Relaxed structures from a DFT study of an adlayer of CH3CH(CH2)CH3 on Al-terminated Al3Ti(110)

They can include metastable forms and reference structures, such as a clean host or a free molecule. Learned potentials proposed many of the starting structures, and made any amorphous part.

A slab (Al66C12H27Ti18), relaxed in rev-vdW-DF2 with the first 48 atoms held:
123
Lattice="10.842 0 0 -2.7105 12.9145 0 0 0 27.5" pbc="T T F"
Al 1.355 2.152 6
Al 4.066 2.152 6
Al 6.776 2.152 6
Al 9.487 2.152 6
Al -1.355 6.457 6
Al 1.355 6.457 6
Al 4.066 6.457 6
Al 6.776 6.457 6
Al -1.355 10.762 6
Al 1.355 10.762 6
Al 4.066 10.762 6
Al 6.776 10.762 6
Al 0 0 7.355
Ti 2.711 0 7.355
Al 5.421 0 7.355
Ti 8.132 0 7.355
Ti 0 4.305 7.355
Al 2.71 4.305 7.355
Ti 5.421 4.305 7.355
Al 8.132 4.305 7.355
Al 0 8.61 7.355
Ti 2.711 8.61 7.355
Al 5.421 8.61 7.355
Ti 8.131 8.61 7.355
Al 1.355 2.152 8.71
Al 4.066 2.152 8.71
Al 6.776 2.152 8.71
Al 9.487 2.152 8.71
Al -1.355 6.457 8.71
Al 1.355 6.457 8.71
Al 4.066 6.457 8.71
Al 6.776 6.457 8.71
Al -1.355 10.762 8.71
Al 1.355 10.762 8.71
Al 4.066 10.762 8.71
Al 6.776 10.762 8.71
Ti 0 0 10.066
Al 2.711 0 10.066
Ti 5.421 0 10.066
Al 8.132 0 10.066
Al 0 4.305 10.066
Ti 2.71 4.305 10.066
Al 5.421 4.305 10.066
Ti 8.132 4.305 10.066
Ti 0 8.61 10.066
Al 2.711 8.61 10.066
Ti 5.421 8.61 10.066
Al 8.131 8.61 10.066
Al 1.353 10.761 11.327
Al 6.773 10.76 11.325
Al 9.502 2.146 11.406
Al 1.372 2.158 11.409
Al 4.077 2.154 11.403
Al 6.791 2.152 11.402
Al 1.343 6.457 11.368
Al 6.773 6.461 11.361
Al 9.476 6.456 11.407
Al 4.056 6.46 11.492
Al -1.361 10.77 11.494
Al 4.064 10.753 11.501
Ti 2.737 0.018 12.749
Ti 2.661 8.604 12.735
Ti 0.007 4.3 12.777
Ti 5.441 4.301 12.772
Ti 8.101 8.603 12.757
Ti 5.447 12.912 12.763
Al 2.733 4.348 13
Al 8.144 4.284 12.959
Al -0.047 8.643 12.978
Al 5.364 8.585 12.979
Al -2.677 12.897 12.965
Al 2.744 12.89 12.978
Al 1.353 10.759 13.92
Al 6.767 10.757 13.918
Al 4.081 2.155 14.048
Al 6.796 6.434 13.982
Al 1.324 6.471 13.993
Al 1.375 2.137 14.065
Al 6.793 2.14 14.052
Al 9.502 2.154 14.061
Al 9.478 6.455 14.056
Al 4.055 6.481 14.39
Al -1.362 10.765 14.36
Al 4.057 10.754 14.378
H 8.13 0.047 16.243
H 5.506 0.093 16.192
H 5.614 4.353 16.236
H -0.101 8.597 16.237
H 3.014 4.18 16.255
H 8.125 8.62 16.259
C 4.126 6.777 16.409
C 4.063 10.482 16.4
C -1.377 11.119 16.371
H -2.264 11.763 16.533
H 3.223 7.369 16.645
H 4.98 7.464 16.564
H 3.189 9.837 16.608
H 4.949 9.848 16.593
H -0.502 11.767 16.561
C 5.551 4.832 17.228
C -0.135 9.078 17.231
C 2.817 12.549 17.197
C 5.336 12.516 17.249
C 3.036 4.647 17.256
H 6.418 5.507 17.328
C 8.188 9.099 17.252
H 0.785 9.675 17.343
H 1.893 11.96 17.313
H 2.083 5.184 17.392
C 4.233 5.593 17.381
H 7.28 9.709 17.384
C -1.387 9.948 17.366
C 4.063 11.677 17.366
H 6.237 11.905 17.416
H 5.503 0.451 17.937
H 8.054 0.423 17.983
H 3.081 3.837 18.001
H 5.648 4.041 17.988
H -0.114 8.28 17.99
H 8.171 8.3 18.011
H 4.214 6.011 18.408
H -1.375 10.383 18.387
H 4.035 11.265 18.396

A slab (Al66C12H27Ti18), relaxed in rev-vdW-DF2 with the first 48 atoms held:
123
Lattice="10.842 0 0 -2.7105 12.9145 0 0 0 27.5" pbc="T T F"
Al 1.355 2.152 6
Al 4.066 2.152 6
Al 6.776 2.152 6
Al 9.487 2.152 6
Al -1.355 6.457 6
Al 1.355 6.457 6
Al 4.066 6.457 6
Al 6.776 6.457 6
Al -1.355 10.762 6
Al 1.355 10.762 6
Al 4.066 10.762 6
Al 6.776 10.762 6
Al 0 0 7.355
Ti 2.711 0 7.355
Al 5.421 0 7.355
Ti 8.132 0 7.355
Ti 0 4.305 7.355
Al 2.71 4.305 7.355
Ti 5.421 4.305 7.355
Al 8.132 4.305 7.355
Al 0 8.61 7.355
Ti 2.711 8.61 7.355
Al 5.421 8.61 7.355
Ti 8.131 8.61 7.355
Al 1.355 2.152 8.71
Al 4.066 2.152 8.71
Al 6.776 2.152 8.71
Al 9.487 2.152 8.71
Al -1.355 6.457 8.71
Al 1.355 6.457 8.71
Al 4.066 6.457 8.71
Al 6.776 6.457 8.71
Al -1.355 10.762 8.71
Al 1.355 10.762 8.71
Al 4.066 10.762 8.71
Al 6.776 10.762 8.71
Ti 0 0 10.066
Al 2.711 0 10.066
Ti 5.421 0 10.066
Al 8.132 0 10.066
Al 0 4.305 10.066
Ti 2.71 4.305 10.066
Al 5.421 4.305 10.066
Ti 8.132 4.305 10.066
Ti 0 8.61 10.066
Al 2.711 8.61 10.066
Ti 5.421 8.61 10.066
Al 8.131 8.61 10.066
Al 4.064 2.148 11.349
Al 9.492 2.149 11.374
Al 1.358 2.155 11.405
Al 4.06 6.458 11.366
Al 6.768 6.454 11.406
Al 9.473 6.456 11.368
Al 1.369 10.763 11.354
Al 4.075 10.766 11.408
Al 6.783 10.762 11.376
Al 6.774 2.149 11.489
Al 1.341 6.477 11.49
Al -1.34 10.745 11.491
Ti 2.734 0.003 12.763
Ti -0.029 4.307 12.77
Ti 5.392 4.312 12.75
Ti 2.728 8.631 12.753
Ti 8.118 8.597 12.756
Ti 5.449 12.905 12.752
Al 5.451 0.064 12.956
Al 8.093 4.245 13.002
Al 2.672 4.38 12.988
Al 0.002 8.604 12.972
Al 5.423 8.619 12.951
Al -2.676 12.857 12.997
Al 9.496 2.13 14.002
Al 1.342 2.157 14.046
Al 4.021 2.183 13.958
Al 9.445 6.447 13.992
Al 4.089 6.473 13.991
Al 1.403 10.771 13.972
Al 6.765 10.753 14.009
Al 6.764 6.449 14.053
Al 4.083 10.784 14.057
Al 6.776 2.131 14.372
Al 1.341 6.456 14.373
Al -1.337 10.753 14.366
H 2.733 4.352 16.236
H 0.27 12.83 16.205
H 0.388 0.048 16.324
C 6.307 1.872 16.349
H 0.131 4.295 16.351
H 7.746 4.325 16.372
C 1.372 6.847 16.379
C -1.183 10.377 16.37
H 6.298 0.773 16.48
H 5.257 2.203 16.471
H 2.22 7.539 16.532
H -0.317 9.695 16.466
H 9.142 2.181 16.637
H 0.458 7.442 16.567
H 8.769 9.77 16.619
H 6.185 4.479 17.215
C 2.726 4.862 17.216
H 1.135 11.658 17.232
C 0.254 12.32 17.184
C 7.198 4.052 17.292
C 0.211 4.798 17.331
H 3.628 5.494 17.27
C -2.256 12.471 17.312
C 1.45 5.691 17.387
C -1.047 11.536 17.368
C 8.551 1.937 17.541
C 7.148 2.532 17.452
H -0.712 5.382 17.479
H 7.645 11.921 17.472
H 8.52 0.84 17.625
H 3.081 0.177 17.962
H 2.809 4.087 17.995
H 0.52 0.349 18.074
H 0.245 4.016 18.106
H 7.71 4.532 18.141
H 6.646 2.318 18.418
H 9.106 2.337 18.403
H 1.486 6.139 18.401
H -1.021 11.094 18.385

A slab (Al66C12H27Ti18), relaxed in rev-vdW-DF2 with the first 48 atoms held:
123
Lattice="10.842 0 0 -2.7105 12.9145 0 0 0 27.5" pbc="T T F"
Al 1.355 2.152 6
Al 4.066 2.152 6
Al 6.776 2.152 6
Al 9.487 2.152 6
Al -1.355 6.457 6
Al 1.355 6.457 6
Al 4.066 6.457 6
Al 6.776 6.457 6
Al -1.355 10.762 6
Al 1.355 10.762 6
Al 4.066 10.762 6
Al 6.776 10.762 6
Al 0 0 7.355
Ti 2.711 0 7.355
Al 5.421 0 7.355
Ti 8.132 0 7.355
Ti 0 4.305 7.355
Al 2.71 4.305 7.355
Ti 5.421 4.305 7.355
Al 8.132 4.305 7.355
Al 0 8.61 7.355
Ti 2.711 8.61 7.355
Al 5.421 8.61 7.355
Ti 8.131 8.61 7.355
Al 1.355 2.152 8.71
Al 4.066 2.152 8.71
Al 6.776 2.152 8.71
Al 9.487 2.152 8.71
Al -1.355 6.457 8.71
Al 1.355 6.457 8.71
Al 4.066 6.457 8.71
Al 6.776 6.457 8.71
Al -1.355 10.762 8.71
Al 1.355 10.762 8.71
Al 4.066 10.762 8.71
Al 6.776 10.762 8.71
Ti 0 0 10.066
Al 2.711 0 10.066
Ti 5.421 0 10.066
Al 8.132 0 10.066
Al 0 4.305 10.066
Ti 2.71 4.305 10.066
Al 5.421 4.305 10.066
Ti 8.132 4.305 10.066
Ti 0 8.61 10.066
Al 2.711 8.61 10.066
Ti 5.421 8.61 10.066
Al 8.131 8.61 10.066
Al 9.485 2.148 11.371
Al 1.349 2.152 11.406
Al 4.052 2.152 11.357
Al 4.073 6.458 11.361
Al 6.777 6.456 11.404
Al 9.484 6.455 11.366
Al -1.34 10.757 11.364
Al 1.365 10.766 11.403
Al 4.069 10.764 11.367
Al 6.76 2.145 11.485
Al 1.357 6.465 11.481
Al 6.79 10.766 11.482
Ti 2.741 8.629 12.748
Ti 5.421 12.909 12.744
Ti -0.025 4.295 12.771
Ti 5.394 4.309 12.752
Ti 8.159 8.601 12.763
Ti -0.001 12.91 12.769
Al 5.43 0.062 12.967
Al 8.095 4.233 13.001
Al 2.673 4.379 13
Al 0.032 8.546 12.953
Al 5.458 8.676 12.99
Al 8.12 12.852 12.974
Al 9.492 2.111 14.002
Al 1.337 2.157 14.048
Al 4.017 2.181 13.979
Al 6.776 6.449 14.043
Al 9.457 6.421 13.989
Al 4.105 6.474 13.979
Al -1.313 10.733 13.992
Al 4.047 10.789 13.991
Al 1.371 10.742 14.051
Al 6.769 2.15 14.375
Al 1.356 6.486 14.369
Al 6.791 10.751 14.373
H 5.616 8.505 16.233
H 2.937 4.609 16.329
H 8.216 8.622 16.26
C 6.443 1.848 16.373
H 0.361 4.331 16.433
H 7.642 4.434 16.351
C 1.361 6.978 16.353
C 6.781 11.08 16.39
H 6.554 0.754 16.502
H 5.371 2.067 16.539
H 0.406 7.514 16.517
H 2.157 7.738 16.456
H 9.253 2.458 16.567
H 5.871 11.678 16.587
H 7.633 11.766 16.566
H 6.105 4.439 17.25
C 5.63 8.979 17.232
C 8.146 9.107 17.249
C 7.156 4.11 17.289
C 2.884 5.169 17.281
H 3.722 5.887 17.296
H 4.685 9.535 17.347
C 7.259 2.59 17.444
C 0.384 4.879 17.391
C 1.536 5.883 17.413
H -1.814 9.759 17.364
C 6.844 9.901 17.373
C 8.718 2.14 17.484
H -0.59 5.381 17.507
H 8.807 1.046 17.56
H 5.644 8.174 17.984
H 8.208 8.316 18.014
H 3.041 4.449 18.099
H 7.651 4.635 18.121
H 0.483 4.138 18.2
H 9.255 2.594 18.331
H 6.818 2.33 18.428
H 1.524 6.378 18.407
H 6.815 10.324 18.398

A slab (Al66C16H36Ti18), relaxed in rev-vdW-DF2 with the first 48 atoms held:
136
Lattice="10.842 0 0 -2.7105 12.9145 0 0 0 27.5" pbc="T T F"
Al 1.355 2.152 6
Al 4.066 2.152 6
Al 6.776 2.152 6
Al 9.487 2.152 6
Al -1.355 6.457 6
Al 1.355 6.457 6
Al 4.066 6.457 6
Al 6.776 6.457 6
Al -1.355 10.762 6
Al 1.355 10.762 6
Al 4.066 10.762 6
Al 6.776 10.762 6
Al 0 0 7.355
Ti 2.711 0 7.355
Al 5.421 0 7.355
Ti 8.132 0 7.355
Ti 0 4.305 7.355
Al 2.71 4.305 7.355
Ti 5.421 4.305 7.355
Al 8.132 4.305 7.355
Al 0 8.61 7.355
Ti 2.711 8.61 7.355
Al 5.421 8.61 7.355
Ti 8.131 8.61 7.355
Al 1.355 2.152 8.71
Al 4.066 2.152 8.71
Al 6.776 2.152 8.71
Al 9.487 2.152 8.71
Al -1.355 6.457 8.71
Al 1.355 6.457 8.71
Al 4.066 6.457 8.71
Al 6.776 6.457 8.71
Al -1.355 10.762 8.71
Al 1.355 10.762 8.71
Al 4.066 10.762 8.71
Al 6.776 10.762 8.71
Ti 0 0 10.066
Al 2.711 0 10.066
Ti 5.421 0 10.066
Al 8.132 0 10.066
Al 0 4.305 10.066
Ti 2.71 4.305 10.066
Al 5.421 4.305 10.066
Ti 8.132 4.305 10.066
Ti 0 8.61 10.066
Al 2.711 8.61 10.066
Ti 5.421 8.61 10.066
Al 8.131 8.61 10.066
Al 4.062 2.154 11.326
Al 9.483 2.154 11.328
Al 4.061 6.458 11.331
Al 9.482 6.458 11.329
Al -1.333 10.761 11.407
Al 1.377 10.768 11.41
Al 4.088 10.761 11.408
Al 6.798 10.768 11.41
Al 1.348 2.149 11.49
Al 6.769 2.148 11.49
Al 1.347 6.456 11.493
Al 6.769 6.456 11.494
Ti -0.05 4.303 12.734
Ti 5.371 4.304 12.735
Ti 2.738 8.627 12.763
Ti 8.159 8.627 12.762
Ti 0.033 12.909 12.754
Ti 5.454 12.909 12.755
Al 0.036 0.024 12.96
Al 5.457 0.023 12.958
Al 2.646 4.315 12.987
Al 8.067 4.314 12.988
Al 0.033 8.598 12.98
Al 5.454 8.597 12.981
Al 4.058 2.162 13.92
Al 9.479 2.163 13.923
Al 4.056 6.459 13.931
Al 9.477 6.459 13.928
Al -1.33 10.788 14.067
Al 1.38 10.76 14.07
Al 4.091 10.788 14.068
Al 6.8 10.759 14.07
Al 1.347 2.19 14.345
Al 6.768 2.185 14.344
Al 1.348 6.478 14.353
Al 6.767 6.474 14.355
H -0.295 8.548 16.167
H 5.054 8.482 16.174
C 1.235 1.872 16.34
C 6.63 1.864 16.337
H 0.577 0.982 16.404
H 5.941 0.997 16.394
C 1.303 6.282 16.368
C 6.766 6.299 16.372
H 8.575 0.925 16.526
H 3.212 1 16.521
H 8.938 3.419 16.546
H 3.496 3.503 16.525
H 1.591 5.226 16.526
H 7.111 5.261 16.54
H 4.623 6.031 16.546
H -0.853 6.117 16.497
H 0.671 2.704 16.799
H 6.092 2.714 16.794
H 2.109 6.896 16.812
H 7.548 6.959 16.793
C 2.528 1.627 17.133
C 7.908 1.571 17.137
C 5.441 6.54 17.109
C -0.022 6.578 17.084
C 5.108 8.031 17.179
C -0.286 8.082 17.167
C 3.236 2.946 17.444
C 8.658 2.863 17.459
H -1.252 8.3 17.649
H 4.143 8.209 17.68
H 5.888 8.569 17.744
H 0.508 8.575 17.756
H 9.579 2.662 18.027
H 4.165 2.779 18.01
H 2.583 3.599 18.048
H 8.025 3.533 18.066
H -0.933 12.798 18.214
H 4.38 12.762 18.203
C 7.593 0.802 18.425
C 2.248 0.855 18.428
H 0.081 4.854 18.424
H 5.662 4.845 18.473
C -0.067 5.943 18.478
C 5.458 5.926 18.514
H 8.51 0.581 18.995
H 3.176 0.67 18.992
H -1.034 6.132 18.974
H 4.494 6.072 19.028
H 1.564 1.426 19.078
H 6.924 1.393 19.074
H 0.73 6.362 19.114
H 6.246 6.396 19.126

A slab (Al66C16H36Ti18), relaxed in rev-vdW-DF2 with the first 48 atoms held:
136
Lattice="10.842 0 0 -2.7105 12.9145 0 0 0 27.5" pbc="T T F"
Al 1.355 2.152 6
Al 4.066 2.152 6
Al 6.776 2.152 6
Al 9.487 2.152 6
Al -1.355 6.457 6
Al 1.355 6.457 6
Al 4.066 6.457 6
Al 6.776 6.457 6
Al -1.355 10.762 6
Al 1.355 10.762 6
Al 4.066 10.762 6
Al 6.776 10.762 6
Al 0 0 7.355
Ti 2.711 0 7.355
Al 5.421 0 7.355
Ti 8.132 0 7.355
Ti 0 4.305 7.355
Al 2.71 4.305 7.355
Ti 5.421 4.305 7.355
Al 8.132 4.305 7.355
Al 0 8.61 7.355
Ti 2.711 8.61 7.355
Al 5.421 8.61 7.355
Ti 8.131 8.61 7.355
Al 1.355 2.152 8.71
Al 4.066 2.152 8.71
Al 6.776 2.152 8.71
Al 9.487 2.152 8.71
Al -1.355 6.457 8.71
Al 1.355 6.457 8.71
Al 4.066 6.457 8.71
Al 6.776 6.457 8.71
Al -1.355 10.762 8.71
Al 1.355 10.762 8.71
Al 4.066 10.762 8.71
Al 6.776 10.762 8.71
Ti 0 0 10.066
Al 2.711 0 10.066
Ti 5.421 0 10.066
Al 8.132 0 10.066
Al 0 4.305 10.066
Ti 2.71 4.305 10.066
Al 5.421 4.305 10.066
Ti 8.132 4.305 10.066
Ti 0 8.61 10.066
Al 2.711 8.61 10.066
Ti 5.421 8.61 10.066
Al 8.131 8.61 10.066
Al 1.365 10.762 11.322
Al 6.787 10.761 11.329
Al 4.067 2.148 11.35
Al 1.366 2.159 11.407
Al 9.495 2.15 11.374
Al 4.056 6.461 11.371
Al 6.764 6.455 11.4
Al 9.467 6.454 11.364
Al 6.775 2.145 11.491
Al 1.334 6.474 11.485
Al -1.338 10.744 11.498
Al 4.075 10.769 11.488
Ti 2.709 8.622 12.743
Ti 8.114 8.589 12.743
Ti 5.474 12.913 12.737
Ti 2.743 0.003 12.759
Ti -0.03 4.305 12.771
Ti 5.391 4.315 12.753
Al 5.476 0.031 12.983
Al 8.091 4.234 13
Al 2.671 4.38 13
Al -0.009 8.577 12.964
Al 5.405 8.656 12.965
Al -2.659 12.886 12.985
Al 1.385 10.749 13.912
Al 6.804 10.775 13.927
Al 9.503 2.128 14.007
Al 4.031 2.182 13.958
Al 6.752 6.442 14.043
Al 9.431 6.438 13.988
Al 4.071 6.493 14.001
Al 1.352 2.158 14.053
Al 4.105 10.809 14.346
Al 6.79 2.123 14.394
Al 1.33 6.45 14.371
Al -1.332 10.751 14.351
H 6.135 8.953 16.179
H 7.844 4.379 16.33
H 3.129 4.746 16.307
H 0.15 12.825 16.255
H -2.457 12.899 16.284
C 6.323 1.968 16.381
H 0.628 4.066 16.389
C 1.159 6.835 16.372
H 3.654 8.659 16.392
C -1.227 10.344 16.351
C 4.053 10.787 16.376
H 5.286 2.345 16.485
H 0.108 7.142 16.538
H 1.765 7.745 16.529
H -0.332 9.702 16.467
H 6.268 0.878 16.564
H 8.747 9.692 16.56
H 3.084 11.252 16.639
H 9.165 2.187 16.655
H 4.831 11.466 16.774
C 4.169 9.401 17.037
H 6.287 4.609 17.163
C 5.629 8.961 17.159
C 0.096 12.329 17.241
C 7.285 4.151 17.256
C 2.991 5.296 17.256
H 3.694 6.147 17.26
H 0.995 11.701 17.349
C -2.42 12.389 17.265
C 0.581 4.574 17.369
C 1.541 5.763 17.406
C -1.182 11.498 17.363
H 7.494 11.804 17.37
C 7.187 2.638 17.462
H -0.461 4.896 17.52
C 8.57 2.002 17.571
H 5.712 7.948 17.585
H 8.502 0.912 17.704
H 6.186 9.65 17.819
H 2.85 0.201 18.012
H 0.291 0.253 18.044
H 0.827 3.832 18.146
H 3.281 4.617 18.074
H 7.811 4.64 18.092
H 2.414 9.62 18.323
H 9.143 2.421 18.413
H 6.679 2.471 18.434
H 1.452 6.229 18.409
C 3.483 9.373 18.408
H -1.182 11.046 18.377
H 3.565 8.379 18.879
H 3.947 10.109 19.085

A slab (Al66C16H36Ti18), relaxed in rev-vdW-DF2 with the first 48 atoms held:
136
Lattice="10.842 0 0 -2.7105 12.9145 0 0 0 27.5" pbc="T T F"
Al 1.355 2.152 6
Al 4.066 2.152 6
Al 6.776 2.152 6
Al 9.487 2.152 6
Al -1.355 6.457 6
Al 1.355 6.457 6
Al 4.066 6.457 6
Al 6.776 6.457 6
Al -1.355 10.762 6
Al 1.355 10.762 6
Al 4.066 10.762 6
Al 6.776 10.762 6
Al 0 0 7.355
Ti 2.711 0 7.355
Al 5.421 0 7.355
Ti 8.132 0 7.355
Ti 0 4.305 7.355
Al 2.71 4.305 7.355
Ti 5.421 4.305 7.355
Al 8.132 4.305 7.355
Al 0 8.61 7.355
Ti 2.711 8.61 7.355
Al 5.421 8.61 7.355
Ti 8.131 8.61 7.355
Al 1.355 2.152 8.71
Al 4.066 2.152 8.71
Al 6.776 2.152 8.71
Al 9.487 2.152 8.71
Al -1.355 6.457 8.71
Al 1.355 6.457 8.71
Al 4.066 6.457 8.71
Al 6.776 6.457 8.71
Al -1.355 10.762 8.71
Al 1.355 10.762 8.71
Al 4.066 10.762 8.71
Al 6.776 10.762 8.71
Ti 0 0 10.066
Al 2.711 0 10.066
Ti 5.421 0 10.066
Al 8.132 0 10.066
Al 0 4.305 10.066
Ti 2.71 4.305 10.066
Al 5.421 4.305 10.066
Ti 8.132 4.305 10.066
Ti 0 8.61 10.066
Al 2.711 8.61 10.066
Ti 5.421 8.61 10.066
Al 8.131 8.61 10.066
Al 1.366 10.763 11.328
Al 6.787 10.764 11.331
Al 1.36 2.154 11.404
Al 4.064 2.154 11.369
Al 9.494 2.156 11.355
Al 4.054 6.46 11.368
Al 6.762 6.455 11.399
Al 9.465 6.451 11.359
Al 6.781 2.152 11.485
Al 1.336 6.469 11.488
Al -1.337 10.74 11.499
Al 4.072 10.775 11.489
Ti 8.183 0.01 12.736
Ti 8.109 8.586 12.746
Ti 2.743 0.003 12.762
Ti -0.027 4.302 12.762
Ti 5.393 4.311 12.763
Ti 2.704 8.621 12.75
Al 5.477 0.032 12.988
Al 8.1 4.242 12.967
Al 2.675 4.364 12.995
Al -0.009 8.582 12.979
Al 5.396 8.656 12.979
Al -2.658 12.867 12.981
Al 1.371 10.752 13.922
Al 6.788 10.768 13.931
Al 9.532 2.127 13.971
Al 1.367 2.151 14.049
Al 4.051 2.172 13.995
Al 6.755 6.447 14.039
Al 9.436 6.447 13.982
Al 4.066 6.49 13.992
Al 4.093 10.822 14.344
Al 6.774 2.166 14.387
Al 1.326 6.425 14.383
Al -1.342 10.757 14.356
H -0.654 4.608 16.224
H 5.175 8.544 16.162
H 2.337 0.078 16.335
H 1.857 3.948 16.306
H 5.479 4.37 16.306
H 7.9 12.665 16.278
C 7.234 2.123 16.376
H 8.217 2.633 16.445
C 1.31 6.711 16.408
C -1.323 10.323 16.354
C 3.926 11.018 16.357
H 8.738 9.552 16.494
H -0.356 9.812 16.527
H 3.108 11.753 16.49
H 7.438 1.058 16.593
H 4.401 2.033 16.624
H 0.648 7.588 16.55
H 2.798 9.205 16.634
H 2.326 7.06 16.663
H 4.836 11.505 16.756
C 3.623 9.738 17.146
C 6.05 4.204 17.237
H 6.996 4.765 17.151
C -0.53 5.119 17.195
H -1.237 5.966 17.225
C 4.836 8.806 17.179
C 7.978 12.137 17.246
C 1.888 4.414 17.308
H 7.153 11.408 17.298
C -0.37 12.472 17.309
C 0.913 5.59 17.381
C -1.503 11.45 17.381
H 0.614 11.988 17.419
C 6.304 2.712 17.45
H 2.925 4.74 17.487
C 4.992 1.939 17.558
H 5.168 0.866 17.729
H 4.613 7.867 17.713
H 5.683 9.291 17.695
H 1.642 3.633 18.047
H -0.825 4.407 17.983
H 7.821 12.882 18.043
H 2.248 0.32 18.099
H 5.471 4.637 18.069
H 4.36 2.322 18.374
H 6.825 2.6 18.424
H 0.986 6.012 18.405
H -1.468 10.988 18.389
C 3.154 10.051 18.573
H 2.256 10.687 18.567
H 2.913 9.128 19.126
H 3.941 10.586 19.13

A slab (Al66C20H45Ti18), relaxed in rev-vdW-DF2 with the first 48 atoms held:
149
Lattice="10.842 0 0 -2.7105 12.9145 0 0 0 27.5" pbc="T T F"
Al 1.355 2.152 6
Al 4.066 2.152 6
Al 6.776 2.152 6
Al 9.487 2.152 6
Al -1.355 6.457 6
Al 1.355 6.457 6
Al 4.066 6.457 6
Al 6.776 6.457 6
Al -1.355 10.762 6
Al 1.355 10.762 6
Al 4.066 10.762 6
Al 6.776 10.762 6
Al 0 0 7.355
Ti 2.711 0 7.355
Al 5.421 0 7.355
Ti 8.132 0 7.355
Ti 0 4.305 7.355
Al 2.71 4.305 7.355
Ti 5.421 4.305 7.355
Al 8.132 4.305 7.355
Al 0 8.61 7.355
Ti 2.711 8.61 7.355
Al 5.421 8.61 7.355
Ti 8.131 8.61 7.355
Al 1.355 2.152 8.71
Al 4.066 2.152 8.71
Al 6.776 2.152 8.71
Al 9.487 2.152 8.71
Al -1.355 6.457 8.71
Al 1.355 6.457 8.71
Al 4.066 6.457 8.71
Al 6.776 6.457 8.71
Al -1.355 10.762 8.71
Al 1.355 10.762 8.71
Al 4.066 10.762 8.71
Al 6.776 10.762 8.71
Ti 0 0 10.066
Al 2.711 0 10.066
Ti 5.421 0 10.066
Al 8.132 0 10.066
Al 0 4.305 10.066
Ti 2.71 4.305 10.066
Al 5.421 4.305 10.066
Ti 8.132 4.305 10.066
Ti 0 8.61 10.066
Al 2.711 8.61 10.066
Ti 5.421 8.61 10.066
Al 8.131 8.61 10.066
Al 4.049 2.154 11.331
Al 9.472 2.152 11.324
Al 4.061 6.457 11.322
Al 9.483 6.459 11.334
Al -1.331 10.761 11.353
Al 1.377 10.766 11.405
Al 4.08 10.763 11.367
Al 1.334 2.14 11.496
Al 6.759 2.151 11.483
Al 1.353 6.449 11.486
Al 6.767 6.46 11.5
Al 6.799 10.772 11.487
Ti -0.057 4.295 12.738
Ti 5.364 4.305 12.734
Ti 5.429 12.91 12.742
Ti 2.739 8.622 12.756
Ti 8.176 8.621 12.752
Ti 0.025 12.907 12.753
Al 5.446 0.043 12.961
Al 2.64 4.303 12.979
Al 8.061 4.31 12.989
Al 0.042 8.568 12.982
Al 5.468 8.634 13.003
Al -2.696 12.89 12.983
Al 9.469 2.137 13.915
Al 4.044 2.154 13.933
Al 4.055 6.455 13.91
Al 9.464 6.455 13.932
Al -1.299 10.759 13.979
Al 4.067 10.797 13.994
Al 1.382 10.755 14.055
Al 6.763 2.196 14.347
Al 1.336 6.445 14.347
Al 1.352 2.169 14.361
Al 6.763 6.498 14.371
Al 6.826 10.699 14.375
H -0.598 8.154 16.248
H 4.813 8.303 16.233
H -1.295 10.466 16.287
H 5.965 1.077 16.45
C 6.629 1.96 16.353
C 1.075 2.096 16.369
H 3.666 3.116 16.414
C 1.419 6.232 16.358
C 6.703 6.26 16.38
C 6.677 11.012 16.377
H 0.243 1.373 16.492
H 8.889 3.588 16.523
H 1.897 5.244 16.483
H 7.122 5.246 16.51
H 4.59 5.8 16.506
H 6.703 12.114 16.484
H 8.595 1.093 16.621
H 5.642 10.721 16.643
H 0.659 3.077 16.665
H -0.657 5.682 16.651
H 6.061 2.814 16.761
H 2.132 6.976 16.759
H 7.425 6.954 16.848
H 2.725 0.807 16.92
C 5.349 6.359 17.1
H -1.742 11.993 17.092
C 7.901 1.747 17.188
C 0.114 6.297 17.165
C -0.4 7.732 17.248
C 4.889 7.812 17.219
H 7.662 9.288 17.234
C -1.764 10.897 17.195
C 2.226 1.717 17.313
C 3.268 2.83 17.406
C 7.653 10.384 17.383
C 8.618 3.068 17.46
H 3.907 7.889 17.712
H 0.352 8.378 17.735
H 2.824 3.738 17.847
H -1.333 7.796 17.832
H 5.613 8.383 17.821
H 4.12 2.53 18.034
H 9.543 2.911 18.035
H 7.97 3.747 18.039
H -1.105 10.614 18.031
H 7.127 0.051 18.332
H 5.683 4.648 18.424
C 7.582 1.038 18.51
H 0.629 4.672 18.537
C 5.399 5.709 18.488
C 0.294 5.719 18.574
H 0.945 0.606 18.708
C 1.703 1.402 18.722
C 7.195 10.662 18.823
H 4.421 5.77 18.994
H 6.163 10.318 18.989
H 7.22 11.744 19.032
H 8.49 0.89 19.116
H 6.872 1.637 19.105
H -0.649 5.753 19.144
H 6.142 6.221 19.122
H 1.051 6.296 19.131
H 1.237 2.298 19.165
H 2.52 1.084 19.391
H 7.848 10.16 19.555
